Relaxed structures from a DFT study of interstitial H in amorphous In-Ga-Zn oxide (In:Ga:Zn = 4:1:1)

They can include metastable forms and reference structures, such as a clean host or a free molecule. Learned potentials proposed many of the starting structures, and made any amorphous part.

A periodic cell (Ga12HIn48O102Zn12, charge +1), relaxed in r2SCAN:
175
Lattice="13.1745 0 0 0 13.1745 0 0 0 13.1745" pbc="T T T"
In 7.933 0.209 0.245
In 10.367 3.78 0.22
O 7.124 9.4 0.239
Ga 3.037 0.172 0.348
In 5.702 10.966 0.324
O 1.313 12.808 0.431
Ga 11.01 7.261 0.493
Zn 3.629 8.664 0.516
O 7.658 6.354 0.639
O 12.782 7.389 0.819
O 1.57 3.622 0.914
O 4.88 7.124 0.928
O 6.451 1.794 0.988
Ga 6.601 7.838 0.978
Ga 10.817 10.833 0.952
In 0.654 5.606 1.138
O 3.742 1.659 1.185
O 2.173 9.919 1.23
O 12.703 10.482 1.217
O 4.176 12.222 1.314
O 9.143 1.6 1.42
O 11.323 12.569 1.412
Zn 13.147 2.641 1.465
O 4.309 4.462 1.466
O 7.015 12.25 1.767
O 12.206 4.432 1.855
O 4.806 9.681 1.929
Ga 3.065 3.169 1.961
O 9.408 4.298 1.983
O 1.945 7.018 1.972
Zn 5.482 0.444 2.117
In 7.724 2.995 2.133
O 10.154 7.381 2.111
In 0.529 8.811 2.149
In 0.153 12.571 2.146
O 9.793 10.3 2.424
Ga 3.34 10.914 2.428
In 10.638 0.906 2.63
In 8.531 6.249 2.602
O 12.713 1.323 2.74
In 5.261 5.762 2.808
O 6.795 7.606 2.84
Zn 8.305 11.463 3.011
O 1.94 12.116 3.221
O 7.102 4.831 3.269
Ga 10.376 8.793 3.31
O 2.352 2.433 3.481
In 10.98 4.305 3.505
O 12.171 8.746 3.628
Ga 2.406 7.189 3.744
O 4.837 0.759 3.94
In 5.524 9.055 3.855
O 7.152 2.27 4.023
O 4.252 7.148 4.036
O 1.738 8.881 4.02
O 9.542 12.82 4.037
O 10.296 2.407 4.222
O 4.573 4.092 4.153
O 4.136 10.821 4.211
O 6.987 10.768 4.332
In 2.731 0.435 4.444
O 9.621 5.571 4.483
Ga 5.376 2.48 4.576
O 2.01 5.629 4.62
O 9.291 8.433 4.72
O 12.631 3.915 4.941
In 1.558 3.6 4.993
In 8.631 1.29 5.18
Zn 2.466 10.24 5.195
In 7.854 4.693 5.316
In 5.654 12.136 5.324
O 12.525 0.27 5.496
Zn 12.623 8.623 5.452
In 10.883 12.135 5.611
In 3.942 5.528 5.654
O 6.306 8.332 5.731
O 1.741 1.567 5.93
In 11.643 2.21 5.911
H 6.228 6.761 5.887
In 8.014 9.625 5.872
O 6.058 5.754 6.027
Zn 9.724 7.088 6.123
Zn 12.18 5.324 6.242
O 7.13 0.264 6.284
O 11.734 10.331 6.269
O 1.528 11.72 6.298
O 4.036 13.053 6.294
O 5.183 2.557 6.415
O 8.26 3.016 6.479
O 11.661 7.145 6.481
O 9.225 11.209 6.636
O 10.126 0.757 6.661
O 2.795 3.989 6.732
O 3.652 9.791 6.779
O 0.893 8.6 6.856
Ga 0.592 0.299 6.983
O 8.521 5.774 7.096
O 3.46 6.985 7.115
O 6.517 10.773 7.247
O 11.188 3.949 7.288
In 3.363 1.956 7.353
O 9.101 8.57 7.513
In 6.742 2.037 7.642
In 5.457 8.93 7.553
In 0.263 10.533 7.56
O 0.358 5.434 7.688
In 3.222 11.753 7.711
O 12.712 1.81 7.783
Ga 2.6 8.541 7.887
In 7.907 12.245 7.913
Zn 6.434 5.52 7.996
In 9.311 4.172 8.221
In 10.348 10.155 8.18
O 2.05 0.425 8.301
In 2.492 5.447 8.331
In 12.891 7.397 8.291
O 12.64 12.379 8.264
In 10.913 0.771 8.616
In 12.975 3.681 8.7
O 6.528 7.379 8.681
O 2.013 10.237 8.791
O 6.988 3.776 8.892
O 12.178 9.384 8.875
O 4.543 5.304 9.021
O 7.095 0.57 9.118
O 9.551 2.318 9.159
O 1.741 7.322 9.169
O 9.758 12.11 9.164
O 4.24 1.895 9.277
In 8.608 7.567 9.256
O 4.225 8.806 9.308
O 1.736 3.934 9.578
O 4.198 12.065 9.591
O 9.433 5.669 9.853
Zn 13.133 12.218 10.147
In 5.167 3.658 10.164
In 5.038 7.073 10.211
O 9.757 9.349 10.176
In 2.535 0.655 10.311
O 12.344 7.055 10.37
O 11.992 3.705 10.536
In 3.244 10.377 10.526
In 5.581 0.161 10.575
O 11.781 0.586 10.552
In 8.234 2.26 10.726
Zn 11.222 5.529 10.811
In 11.86 9.101 10.99
O 1.684 11.931 10.998
In 1.356 7.211 11.225
O 7.809 7.689 11.2
O 6.215 2.137 11.271
In 10.281 12.322 11.263
O 1.055 1.822 11.358
Ga 12.38 2.088 11.417
O 5.997 5.471 11.384
O 12.079 11.178 11.475
O 0.826 9.145 11.616
In 1.812 3.715 11.683
O 3.455 6.995 11.67
O 9.074 0.721 11.787
O 3.863 0.609 11.923
O 3.885 3.675 11.921
In 8.128 5.718 11.864
In 8.729 9.367 12.086
O 6.537 12.314 12.122
O 8.675 3.73 12.159
O 0.969 5.49 12.245
O 4.168 9.984 12.303
O 10.477 5.815 12.638
In 4.418 5.527 12.83
O 10.673 8.884 12.837
In 0.883 10.891 12.75
Zn 5.003 2.236 12.879
O 9.43 11.274 12.869
O 11.864 2.413 13.122

A periodic cell (Ga12HIn48O102Zn12, charge +1), relaxed in HSE06:
175
Lattice="13.1745 0 0 0 13.1745 0 0 0 13.1745" pbc="T T T"
In 7.926 0.193 0.248
In 10.39 3.838 0.202
O 7.121 9.385 0.216
Ga 3.052 0.163 0.336
In 5.711 10.957 0.319
O 1.336 12.78 0.423
Ga 11.009 7.275 0.503
Zn 3.646 8.688 0.53
O 7.64 6.334 0.631
O 1.56 3.635 0.915
O 4.88 7.133 0.906
O 12.764 7.38 0.869
O 6.456 1.794 0.977
Ga 6.602 7.831 0.977
Ga 10.836 10.832 0.962
In 0.647 5.61 1.135
O 3.73 1.665 1.163
O 12.721 10.471 1.204
O 2.181 9.912 1.259
O 4.186 12.218 1.307
Zn 13.126 2.655 1.445
O 9.118 1.513 1.476
O 4.294 4.483 1.471
O 11.353 12.544 1.464
O 7.018 12.233 1.759
Ga 3.057 3.172 1.942
O 12.194 4.444 1.858
O 4.835 9.689 1.928
O 9.409 4.251 1.967
O 1.915 7.007 1.996
Zn 5.492 0.437 2.11
In 7.742 2.948 2.144
O 10.107 7.394 2.096
In 0.181 12.58 2.132
In 0.524 8.808 2.168
O 9.79 10.294 2.416
Ga 3.353 10.919 2.43
In 8.529 6.205 2.568
In 10.652 0.883 2.651
O 12.718 1.32 2.712
In 5.271 5.744 2.818
O 6.789 7.58 2.833
Zn 8.309 11.464 3.02
O 1.955 12.147 3.216
O 7.114 4.807 3.265
Ga 10.356 8.788 3.31
O 2.382 2.455 3.488
In 10.98 4.278 3.503
O 12.15 8.753 3.628
Ga 2.403 7.176 3.751
O 4.841 0.758 3.935
In 5.532 9.044 3.852
O 7.154 2.234 4.017
O 4.253 7.136 4.022
O 1.716 8.856 4.043
O 9.561 12.815 4.067
O 10.315 2.394 4.229
O 4.616 4.098 4.184
O 4.133 10.791 4.202
O 6.982 10.774 4.348
In 2.748 0.452 4.438
O 9.626 5.555 4.444
Ga 5.389 2.47 4.585
O 2.029 5.613 4.628
O 9.295 8.458 4.744
O 12.637 3.906 4.947
In 1.565 3.596 4.995
In 8.639 1.287 5.183
Zn 2.473 10.223 5.204
In 7.867 4.712 5.307
In 5.657 12.139 5.317
O 12.518 0.282 5.52
Zn 12.604 8.644 5.458
In 10.885 12.147 5.644
In 3.944 5.528 5.656
O 6.298 8.356 5.736
O 1.757 1.561 5.926
In 11.645 2.213 5.926
H 6.225 6.764 5.889
In 8.009 9.636 5.888
O 6.063 5.767 6.024
Zn 9.727 7.112 6.14
O 7.144 0.254 6.278
Zn 12.176 5.319 6.251
O 11.736 10.355 6.29
O 1.518 11.709 6.317
O 4.03 13.014 6.269
O 5.18 2.499 6.422
O 8.246 3.023 6.454
O 11.665 7.147 6.486
O 10.129 0.771 6.674
O 2.797 3.983 6.731
O 9.229 11.208 6.657
O 3.655 9.788 6.797
O 0.886 8.616 6.877
Ga 0.595 0.299 6.989
O 8.534 5.763 7.07
O 3.436 6.971 7.112
O 11.177 3.941 7.289
O 6.542 10.758 7.272
In 3.359 1.959 7.356
O 9.095 8.577 7.539
In 6.76 2.037 7.634
In 5.465 8.945 7.563
In 0.262 10.539 7.581
O 0.343 5.437 7.698
In 3.21 11.754 7.707
O 12.711 1.821 7.794
Ga 2.6 8.544 7.893
In 7.905 12.246 7.912
Zn 6.437 5.527 7.991
In 9.304 4.173 8.212
In 10.343 10.161 8.194
O 2.06 0.427 8.299
In 2.477 5.447 8.317
In 12.894 7.408 8.287
O 12.652 12.39 8.274
In 10.908 0.786 8.623
In 12.971 3.688 8.7
O 6.524 7.38 8.698
O 2.023 10.241 8.804
O 6.963 3.778 8.864
O 12.168 9.392 8.876
O 4.525 5.292 9.011
O 7.062 0.556 9.093
O 9.514 2.319 9.15
O 1.738 7.32 9.167
O 9.759 12.127 9.165
O 4.191 1.917 9.289
In 8.602 7.584 9.274
O 4.23 8.803 9.303
O 1.713 3.969 9.583
O 4.215 12.069 9.571
O 9.419 5.676 9.824
In 5.159 3.655 10.15
In 4.992 7.047 10.178
O 9.755 9.374 10.186
Zn 13.131 12.23 10.161
In 2.532 0.666 10.309
O 12.338 7.07 10.35
O 11.975 3.713 10.516
In 3.278 10.403 10.511
In 5.585 0.158 10.573
O 11.764 0.605 10.555
In 8.246 2.26 10.748
Zn 11.202 5.552 10.788
In 11.858 9.11 10.986
O 1.695 11.934 10.997
O 6.221 2.142 11.241
In 1.351 7.21 11.212
O 7.872 7.682 11.219
O 1.054 1.853 11.343
In 10.279 12.321 11.256
Ga 12.378 2.109 11.403
O 5.988 5.484 11.369
O 12.076 11.186 11.466
O 3.443 6.961 11.642
O 0.789 9.12 11.646
In 1.822 3.738 11.671
O 9.05 0.7 11.787
O 3.865 0.605 11.907
O 3.889 3.691 11.917
In 8.103 5.714 11.856
O 8.705 3.749 12.136
In 8.752 9.367 12.102
O 6.521 12.319 12.126
O 0.971 5.501 12.248
O 4.156 10.003 12.298
O 10.492 5.836 12.634
In 0.894 10.873 12.746
In 4.426 5.536 12.827
O 10.688 8.882 12.829
Zn 5.005 2.232 12.864
O 9.46 11.271 12.867
O 11.845 2.444 13.099

A periodic cell (Ga12HIn48O102Zn12, charge +1), relaxed in r2SCAN:
175
Lattice="13.1745 0 0 0 13.1745 0 0 0 13.1745" pbc="T T T"
O 6.926 9.369 0.059
In 7.736 0.326 0.222
In 10.195 3.736 0.287
In 5.646 11.024 0.326
Zn 3.618 8.648 0.363
O 1.183 12.735 0.445
Ga 2.899 0.149 0.457
Ga 10.927 7.157 0.518
O 7.824 6.623 0.581
O 1.272 3.421 0.732
O 12.739 7.253 0.706
Ga 10.697 10.706 0.853
O 4.86 7.003 1.037
Ga 6.518 7.86 0.999
O 6.236 1.809 1.146
In 0.548 5.467 1.202
O 2.086 9.777 1.213
O 12.598 10.378 1.153
O 3.488 1.62 1.421
O 8.976 1.659 1.375
Zn 12.876 2.524 1.355
O 4.074 12.202 1.381
O 11.197 12.47 1.376
O 3.691 4.59 1.501
O 12.015 4.315 1.846
O 6.972 12.245 1.765
O 4.723 9.676 1.889
Ga 2.677 3.13 2.003
O 9.225 4.342 2.037
In 0.464 8.675 2.097
In 0.01 12.354 2.123
Zn 5.353 0.358 2.213
In 7.58 3.033 2.209
O 1.705 6.846 2.225
O 10.223 7.221 2.212
O 9.693 10.2 2.354
Ga 3.2 10.827 2.397
In 10.444 0.809 2.534
In 8.405 6.319 2.646
O 12.618 1.177 2.713
In 4.936 5.591 2.776
O 6.879 7.863 2.832
Zn 8.316 11.472 2.982
O 6.841 4.934 3.176
O 1.802 11.998 3.163
Ga 10.354 8.746 3.28
O 1.541 3.058 3.462
In 10.811 4.287 3.589
O 12.149 8.815 3.573
In 5.591 9.276 3.738
O 4.293 3.641 3.935
Ga 2.265 7.125 3.946
O 10.297 2.293 4.034
O 4.161 7.108 4.017
O 4.856 0.563 4.076
O 1.655 8.837 4.093
O 9.53 12.768 4.063
O 7.184 2.469 4.209
O 4.009 10.864 4.218
O 7.019 10.806 4.35
O 9.394 5.54 4.526
In 13.088 2.059 4.588
Ga 5.366 2.298 4.635
O 9.297 8.343 4.701
In 2.771 12.899 4.784
O 1.647 5.775 4.973
In 2.543 3.906 5.064
O 12.319 3.961 5.051
In 8.846 1.405 5.267
Zn 2.524 9.959 5.345
In 7.72 4.615 5.36
Zn 12.684 8.692 5.394
O 12.572 0.248 5.532
In 5.829 12.177 5.474
In 10.895 12.138 5.644
O 1.791 1.384 5.73
O 6.131 8.574 5.74
Zn 13.042 5.605 5.81
In 8.077 9.57 5.837
In 4.971 6.874 5.928
Zn 9.851 6.958 6.091
O 5.903 5.119 6.171
O 11.827 10.353 6.212
O 1.684 11.605 6.238
O 7.234 0.375 6.254
O 11.83 7.105 6.317
O 5.148 2.411 6.454
O 4.162 12.955 6.486
O 8.368 3.041 6.609
O 9.286 11.083 6.602
H 11.384 4.01 6.772
O 9.926 0.471 6.869
O 0.982 8.654 6.884
O 3.751 9.78 6.913
Ga 0.526 0.468 7.092
O 2.652 3.722 7.07
O 8.49 5.817 7.215
O 3.422 7.068 7.173
O 6.649 10.95 7.265
In 3.401 1.817 7.442
O 9.122 8.5 7.442
In 0.263 10.553 7.555
In 6.767 2.064 7.654
O 11.238 4.316 7.687
O 0.53 5.498 7.654
O 12.778 1.938 7.849
In 5.601 9.275 7.822
In 3.2 11.717 7.82
In 8.192 12.43 7.848
Ga 2.637 8.58 8.022
Zn 6.314 5.388 8.067
In 10.312 10.066 8.218
O 12.681 12.412 8.232
O 2.038 0.407 8.309
In 9.25 4.2 8.322
In 2.626 5.452 8.312
In 12.931 7.367 8.254
In 11.012 0.978 8.533
O 6.416 7.399 8.48
In 13.104 3.793 8.719
O 12.17 9.334 8.854
O 1.994 10.245 8.853
O 6.961 3.716 9.03
O 7.127 0.613 9.135
In 8.519 7.41 9.093
O 4.583 5.377 9.187
O 1.798 7.343 9.215
O 9.779 11.952 9.202
O 9.605 2.376 9.258
O 4.198 1.857 9.425
O 4.333 8.92 9.468
O 4.14 12.101 9.681
O 1.731 4.192 9.756
O 9.334 5.647 9.98
O 9.712 9.077 10.153
Zn 13.024 12.217 10.153
In 5.122 3.674 10.329
In 2.484 0.625 10.388
O 12.398 6.967 10.379
In 5.256 7.195 10.377
O 11.686 0.569 10.509
In 5.532 0.245 10.562
O 12.108 3.767 10.607
In 3.192 10.409 10.603
In 8.168 2.247 10.724
Zn 11.167 5.504 10.827
O 7.474 7.64 10.991
In 11.8 9.005 10.986
O 1.587 11.932 10.992
In 1.39 7.205 11.239
In 10.19 12.31 11.249
O 0.945 1.787 11.286
O 6.168 2.122 11.405
Ga 12.271 2.078 11.382
O 11.993 11.116 11.444
O 5.849 5.449 11.581
O 0.752 9.111 11.598
In 1.717 3.651 11.747
O 8.986 0.698 11.804
O 3.555 7.389 11.794
In 8.002 5.704 11.883
O 3.804 3.627 12.027
In 8.609 9.222 12.008
O 3.753 0.639 12.063
O 6.426 12.39 12.133
O 8.526 3.713 12.2
O 4.029 10.199 12.404
O 1.619 5.614 12.511
O 10.424 5.727 12.646
In 0.786 10.845 12.71
In 4.008 5.6 12.837
O 10.56 8.768 12.836
O 9.346 11.13 12.758
Zn 4.824 2.206 12.998
O 11.612 2.277 13.068

A periodic cell (Ga12HIn48O102Zn12, charge +1), relaxed in HSE06:
175
Lattice="13.1745 0 0 0 13.1745 0 0 0 13.1745" pbc="T T T"
O 6.928 9.357 0.035
In 7.73 0.307 0.237
In 10.199 3.779 0.264
In 5.651 11.011 0.312
Ga 2.916 0.135 0.444
Zn 3.619 8.654 0.362
O 1.206 12.708 0.436
Ga 10.917 7.169 0.521
O 7.81 6.61 0.562
O 1.246 3.444 0.723
O 12.72 7.256 0.719
Ga 10.71 10.725 0.871
O 4.878 6.978 1.045
Ga 6.52 7.86 1
O 12.612 10.395 1.136
O 6.241 1.798 1.153
In 0.532 5.483 1.182
O 2.094 9.76 1.245
Zn 12.843 2.547 1.349
O 3.469 1.628 1.383
O 8.957 1.583 1.421
O 4.085 12.198 1.377
O 11.221 12.471 1.428
O 3.674 4.59 1.507
O 6.979 12.217 1.762
O 12.008 4.337 1.853
O 4.759 9.674 1.867
Ga 2.651 3.127 1.968
O 9.222 4.302 2.013
In 0.452 8.676 2.087
In 0.037 12.372 2.113
Zn 5.378 0.33 2.223
In 7.6 2.985 2.238
O 1.674 6.845 2.222
O 10.167 7.236 2.19
O 9.699 10.21 2.357
Ga 3.21 10.823 2.387
In 10.448 0.797 2.574
In 8.389 6.276 2.607
O 12.622 1.194 2.715
In 4.943 5.554 2.776
O 6.899 7.871 2.825
Zn 8.331 11.483 3.004
O 6.846 4.91 3.159
O 1.815 12.024 3.16
Ga 10.331 8.741 3.276
O 1.586 3.032 3.472
O 12.127 8.777 3.529
In 10.805 4.266 3.585
In 5.632 9.303 3.718
Ga 2.245 7.099 3.934
O 10.254 2.299 4.031
O 4.333 3.645 3.967
O 4.135 7.047 4.007
O 4.879 0.547 4.087
O 9.551 12.77 4.108
O 7.191 2.442 4.222
O 1.593 8.787 4.151
O 3.99 10.802 4.184
O 7.024 10.826 4.377
O 9.391 5.534 4.479
In 13.137 2.061 4.578
Ga 5.383 2.284 4.652
O 9.314 8.384 4.734
In 2.781 12.881 4.796
O 12.316 3.937 5.035
O 1.643 5.746 4.962
In 2.582 3.917 5.051
In 8.856 1.406 5.295
Zn 12.717 8.704 5.347
Zn 2.534 9.94 5.338
In 7.748 4.651 5.385
In 5.862 12.194 5.509
O 12.565 0.298 5.556
O 1.81 1.365 5.739
O 6.126 8.584 5.722
In 10.919 12.148 5.684
Zn 13.042 5.585 5.808
In 4.958 6.896 5.901
In 8.085 9.591 5.866
Zn 9.876 6.985 6.086
O 11.901 10.385 6.131
O 5.929 5.166 6.159
O 1.702 11.587 6.233
O 7.262 0.371 6.285
O 11.855 7.114 6.308
O 5.157 2.37 6.473
O 4.17 12.913 6.472
O 8.358 3.052 6.611
O 9.325 11.081 6.642
H 11.381 3.98 6.766
O 9.937 0.477 6.91
O 0.99 8.655 6.923
O 3.758 9.772 6.928
Ga 0.531 0.478 7.101
O 2.682 3.733 7.052
O 8.556 5.83 7.177
O 3.444 7.066 7.187
O 6.677 10.925 7.273
In 3.398 1.828 7.449
O 9.089 8.521 7.478
In 0.259 10.553 7.542
In 6.783 2.07 7.668
O 11.229 4.243 7.689
O 0.518 5.504 7.662
In 5.603 9.262 7.818
In 3.192 11.711 7.815
O 12.817 1.946 7.899
In 8.203 12.428 7.873
Ga 2.636 8.581 8.026
Zn 6.228 5.378 8.07
In 12.935 7.386 8.239
O 12.695 12.409 8.215
O 2.056 0.406 8.304
In 9.236 4.222 8.319
In 2.613 5.453 8.304
In 10.27 10.057 8.283
In 11.018 1.083 8.527
O 6.406 7.381 8.48
In 13.105 3.814 8.729
O 12.145 9.354 8.837
O 2.009 10.246 8.863
O 6.922 3.734 9.012
O 7.11 0.612 9.134
In 8.495 7.402 9.095
O 4.545 5.376 9.212
O 1.808 7.337 9.219
O 9.551 2.397 9.253
O 9.707 11.893 9.256
O 4.168 1.871 9.436
O 4.369 8.933 9.486
O 1.729 4.19 9.749
O 4.159 12.111 9.659
O 9.312 5.653 9.968
Zn 13.009 12.225 10.133
O 9.712 9.044 10.178
In 5.102 3.673 10.33
O 12.391 6.986 10.341
In 2.473 0.636 10.383
In 5.246 7.197 10.379
O 11.657 0.595 10.487
In 5.527 0.252 10.564
O 12.085 3.771 10.585
In 3.231 10.442 10.587
In 8.163 2.244 10.749
Zn 11.158 5.529 10.81
O 7.468 7.636 10.986
In 11.793 9.006 10.98
O 1.585 11.941 10.975
In 1.395 7.219 11.23
O 0.941 1.809 11.283
In 10.182 12.319 11.25
O 6.16 2.134 11.389
Ga 12.267 2.094 11.371
O 11.988 11.127 11.422
O 5.833 5.457 11.571
O 0.709 9.092 11.628
In 1.723 3.666 11.737
O 8.962 0.687 11.813
O 3.552 7.382 11.811
In 7.968 5.705 11.868
O 3.747 0.633 12.043
O 3.8 3.642 12.034
In 8.622 9.215 12.017
O 6.404 12.406 12.145
O 8.538 3.733 12.178
O 4.013 10.215 12.401
O 1.588 5.621 12.487
O 10.444 5.739 12.638
In 0.767 10.852 12.68
In 4.014 5.604 12.847
O 10.562 8.765 12.825
O 9.377 11.128 12.759
Zn 4.823 2.198 13
O 11.594 2.312 13.048

A periodic cell (Ga12HIn48O102Zn12, charge +1), relaxed in r2SCAN:
175
Lattice="13.1745 0 0 0 13.1745 0 0 0 13.1745" pbc="T T T"
In 10.337 3.723 0.237
O 7.115 9.391 0.229
Ga 3.034 0.174 0.343
In 7.914 0.228 0.256
In 5.704 10.961 0.321
O 1.315 12.787 0.434
Ga 11.012 7.211 0.514
Zn 3.637 8.652 0.528
O 7.697 6.364 0.644
O 12.787 7.359 0.829
O 1.571 3.593 0.919
O 4.891 7.107 0.928
O 6.453 1.797 1.016
Ga 6.612 7.825 0.976
Ga 10.811 10.827 0.976
In 0.67 5.582 1.146
O 3.748 1.654 1.176
O 2.169 9.901 1.242
O 12.692 10.463 1.241
O 4.17 12.215 1.302
O 9.161 1.618 1.42
O 4.307 4.447 1.441
Zn 13.143 2.631 1.489
O 11.313 12.557 1.45
O 7.021 12.244 1.772
O 12.227 4.418 1.89
O 4.805 9.678 1.931
Ga 3.069 3.159 1.968
O 9.416 4.298 2.004
O 1.956 7.008 1.975
Zn 5.48 0.425 2.115
O 10.178 7.348 2.142
In 7.732 2.999 2.152
In 0.526 8.786 2.164
In 0.151 12.57 2.156
O 9.789 10.283 2.444
Ga 3.34 10.909 2.429
In 8.531 6.246 2.629
In 10.624 0.9 2.665
O 12.704 1.313 2.764
In 5.255 5.755 2.79
O 6.8 7.608 2.837
Zn 8.305 11.459 3.025
O 1.94 12.108 3.228
O 7.094 4.831 3.271
Ga 10.38 8.777 3.323
O 2.35 2.41 3.481
In 10.982 4.295 3.525
O 12.174 8.74 3.648
Ga 2.412 7.179 3.749
O 4.847 0.75 3.932
In 5.529 9.048 3.855
O 7.17 2.292 4.048
O 4.258 7.138 4.035
O 1.744 8.871 4.027
O 4.55 4.088 4.106
O 9.521 12.821 4.068
O 4.138 10.819 4.211
O 10.282 2.401 4.257
O 6.991 10.756 4.342
In 2.745 0.421 4.454
Ga 5.374 2.483 4.54
O 9.608 5.542 4.509
O 2.009 5.616 4.615
O 9.293 8.409 4.729
In 1.554 3.587 4.988
O 12.631 3.898 4.963
In 8.607 1.288 5.245
Zn 2.476 10.232 5.197
In 7.846 4.635 5.33
In 5.664 12.123 5.336
O 12.522 0.255 5.519
Zn 12.614 8.602 5.472
In 3.945 5.508 5.644
In 10.877 12.126 5.629
O 6.311 8.322 5.728
O 1.746 1.553 5.938
In 11.638 2.195 5.934
H 6.231 6.728 5.878
In 8.021 9.609 5.881
O 6.058 5.727 6.023
Zn 9.717 7.054 6.131
O 7.096 0.258 6.327
Zn 12.179 5.301 6.273
O 11.736 10.322 6.29
O 1.538 11.726 6.325
O 4.04 13.043 6.292
O 5.169 2.586 6.353
O 8.207 2.98 6.546
O 11.66 7.125 6.501
O 9.225 11.193 6.647
O 10.123 0.738 6.696
O 2.787 3.989 6.726
O 3.66 9.783 6.778
O 0.894 8.585 6.865
Ga 0.608 0.294 6.996
O 8.514 5.745 7.109
O 3.46 6.969 7.107
In 3.376 1.977 7.344
O 11.186 3.925 7.308
O 6.52 10.767 7.263
O 9.11 8.549 7.518
In 5.469 8.919 7.551
In 0.273 10.517 7.569
In 6.598 2.019 7.722
O 0.364 5.413 7.718
In 3.239 11.746 7.717
O 12.724 1.788 7.799
Ga 2.61 8.523 7.88
In 7.922 12.242 7.926
Zn 6.471 5.515 7.993
In 9.293 4.131 8.237
In 10.355 10.129 8.191
O 2.101 0.471 8.329
In 2.513 5.431 8.34
In 12.899 7.379 8.308
O 12.678 12.367 8.287
In 10.931 0.75 8.642
In 12.993 3.653 8.714
O 6.545 7.376 8.675
O 2.03 10.222 8.791
O 7.052 3.785 8.932
O 12.192 9.371 8.898
O 4.57 5.306 9.023
O 4.6 1.915 9.065
O 7.178 0.558 9.174
O 9.648 2.327 9.236
O 1.755 7.306 9.172
O 9.785 12.079 9.177
In 8.623 7.544 9.262
O 4.243 8.794 9.305
O 1.791 3.859 9.553
O 4.16 12.076 9.622
O 9.449 5.653 9.871
In 5.227 3.681 10.181
In 5.077 7.073 10.218
O 9.762 9.313 10.185
Zn 13.078 12.135 10.173
In 2.441 0.52 10.36
O 12.361 7.022 10.385
In 3.251 10.332 10.529
In 5.575 0.189 10.56
O 11.784 0.545 10.583
O 12.067 3.697 10.576
In 8.243 2.225 10.72
Zn 11.23 5.496 10.826
In 11.855 9.057 11.013
O 1.643 11.84 11.015
In 1.373 7.195 11.229
O 7.795 7.665 11.198
O 6.225 2.135 11.308
In 10.263 12.292 11.282
O 1.045 1.781 11.383
Ga 12.371 2.055 11.441
O 6.002 5.465 11.407
O 12.053 11.133 11.515
O 0.817 9.114 11.636
In 1.816 3.672 11.668
O 3.478 7.023 11.665
O 9.086 0.706 11.817
O 3.823 0.633 11.89
O 3.891 3.663 11.895
In 8.143 5.697 11.872
In 8.735 9.327 12.098
O 6.504 12.345 12.136
O 8.658 3.702 12.168
O 1.049 5.473 12.259
O 4.164 9.975 12.313
O 10.491 5.764 12.656
In 4.387 5.525 12.818
O 10.667 8.823 12.845
In 0.88 10.847 12.788
Zn 5.013 2.26 12.897
O 9.429 11.235 12.886
O 11.862 2.388 13.145
